Relaxed structures from a DFT study of gaseous MoEtCl4; name: tetrachloro(ethyl)molybdenum

They can include metastable forms and fragments. An ion may have rearranged or come apart. Learned potentials proposed many of the starting structures.

The cation of MoEtCl4 (2 C, 4 Cl, 5 H and 1 Mo atoms, charge +1, triplet), relaxed in ωB97X-D3(BJ):
12
pbc="F F F"
Mo 0.997 -1.918 0.303
C -0.129 1.579 0.16
C -1.106 0.678 -0.541
H 0.902 1.244 0.038
H -0.21 2.565 -0.308
H -0.361 1.685 1.22
H -0.859 0.445 -1.573
H -2.145 0.99 -0.448
Cl 1.998 -0.954 1.993
Cl 1.672 -1.305 -1.699
Cl 0.421 -4.01 0.582
Cl -1.18 -0.999 0.273

The anion of MoEtCl4 (2 C, 4 Cl, 5 H and 1 Mo atoms, charge -1, triplet), relaxed in ωB97X-D3(BJ):
12
pbc="F F F"
Mo -0.891 1.027 -0.13
C 0.618 -1.37 0.315
C 0.932 0.023 -0.241
H 1.515 -2 0.302
H -0.149 -1.869 -0.283
H 0.265 -1.311 1.348
H 1.669 0.54 0.374
H 1.254 -0.028 -1.283
Cl -0.897 3.183 -0.868
Cl -0.247 1.707 2.074
Cl -2.714 -0.091 0.716
Cl -1.355 0.19 -2.326
